Relaxed structures: Im-3m Li(100) on Fm-3m Ir(100)

5 cells of Li(100) on 8 of Ir(100), with [012] along [001]; the film is strained by −1.3% and −1.3% in the plane and +2.6% along its normal. The learned potential PET-MAD placed the film on the substrate, for up to three pairs of terminations. DFT then relaxed up to 6 Å on each side of the interface, with the rest of the substrate held and the rest of the film rigid, and the same atoms of each slab alone.

The interface (Ir56Li35), relaxed in r2SCAN+rVV10:
91
Lattice="5.4201 5.4201 0 -5.4201 5.4201 0 0 0 38.4" pbc="T T F"
Ir -2.705 2.704 7.64
Ir 0.005 2.704 7.64
Ir -5.415 5.414 7.64
Ir -2.705 5.414 7.64
Ir 0.005 5.414 7.64
Ir 2.715 5.414 7.64
Ir -2.705 8.124 7.64
Ir 0.005 8.124 7.64
Ir -1.352 1.351 9.464
Ir -4.062 4.062 9.464
Ir -1.352 4.062 9.464
Ir 1.358 4.062 9.464
Ir -4.062 6.772 9.464
Ir -1.352 6.772 9.464
Ir 1.358 6.772 9.464
Ir -1.352 9.482 9.464
Ir -2.709 2.709 11.392
Ir 0.001 2.709 11.392
Ir -5.419 5.419 11.392
Ir -2.709 5.419 11.392
Ir 0.001 5.419 11.392
Ir 2.711 5.419 11.392
Ir -2.709 8.129 11.392
Ir 0.001 8.129 11.392
Ir -1.355 1.355 13.324
Ir 1.355 1.355 13.324
Ir -4.065 4.065 13.324
Ir -1.355 4.065 13.324
Ir 1.355 4.065 13.324
Ir 4.065 4.065 13.324
Ir -1.355 6.775 13.324
Ir 1.355 6.775 13.324
Ir 0.001 0 15.223
Ir -2.71 2.71 15.223
Ir 0.001 2.71 15.223
Ir 2.71 2.71 15.223
Ir -2.71 5.42 15.223
Ir 0 5.42 15.224
Ir 2.711 5.42 15.223
Ir 0 8.13 15.223
Ir -1.354 1.355 17.177
Ir -1.357 4.062 17.175
Ir 1.359 4.063 17.176
Ir 4.066 4.066 17.177
Ir -4.064 6.774 17.177
Ir -1.357 6.777 17.176
Ir 1.357 6.779 17.177
Ir 1.355 9.484 17.178
Ir 0.002 0.001 19.007
Ir -2.709 2.711 19.005
Ir 0.002 2.71 19
Ir -2.709 5.419 19.001
Ir 0 5.42 18.987
Ir 2.711 5.421 18.999
Ir -2.709 8.13 19.005
Ir 0 8.131 19.001
Li -1.331 4.071 20.844
Li 1.352 4.08 20.834
Li -1.349 6.751 20.841
Li 1.338 6.771 20.829
Li -1.355 1.359 20.878
Li 4.061 4.068 20.88
Li -4.058 6.778 20.888
Li 1.356 9.482 20.889
Li -2.686 2.688 23.349
Li -2.679 8.159 23.361
Li 2.058 5.535 23.501
Li -0.09 7.585 23.505
Li 0.132 3.328 23.561
Li -2.156 5.308 23.576
Li -0.053 0.065 23.659
Li -1.135 2.271 25.759
Li 3.201 4.439 25.759
Li -0.051 5.523 25.759
Li -3.303 6.607 25.759
Li 1.033 8.775 25.759
Li -0.051 0.105 27.487
Li 1.033 3.357 27.487
Li -2.219 4.441 27.487
Li 2.117 6.609 27.487
Li -1.135 7.693 27.487
Li -1.133 2.277 29.22
Li 3.203 4.445 29.22
Li -0.049 5.529 29.22
Li -3.301 6.613 29.22
Li 1.035 8.781 29.22
Li -0.05 0.108 31.113
Li 1.034 3.36 31.113
Li -2.218 4.444 31.113
Li 2.119 6.612 31.113
Li -1.133 7.696 31.113

The strained slab of Im-3m Li(100) alone (Li35), relaxed in r2SCAN+rVV10:
35
Lattice="5.4201 5.4201 0 -5.4201 5.4201 0 0 0 24" pbc="T T F"
Li -0.058 0.16 6.417
Li 1.026 3.411 6.416
Li -2.226 4.496 6.417
Li 2.11 6.664 6.418
Li -1.143 7.747 6.418
Li -1.142 2.327 8.436
Li 3.193 4.495 8.436
Li -0.059 5.577 8.436
Li -3.312 6.662 8.437
Li 1.025 8.831 8.436
Li -0.06 0.157 10.305
Li 1.025 3.41 10.305
Li -2.228 4.493 10.305
Li 2.109 6.662 10.304
Li -1.143 7.745 10.304
Li -1.144 2.325 11.997
Li 3.192 4.493 11.997
Li -0.06 5.577 11.997
Li -3.312 6.661 11.997
Li 1.024 8.829 11.997
Li -0.061 0.159 13.725
Li 1.023 3.411 13.725
Li -2.229 4.495 13.725
Li 2.107 6.663 13.725
Li -1.145 7.747 13.725
Li -1.143 2.331 15.458
Li 3.193 4.499 15.458
Li -0.059 5.583 15.458
Li -3.311 6.667 15.458
Li 1.025 8.835 15.458
Li -0.059 0.162 17.351
Li 1.025 3.414 17.351
Li -2.227 4.498 17.351
Li 2.109 6.666 17.351
Li -1.143 7.75 17.351
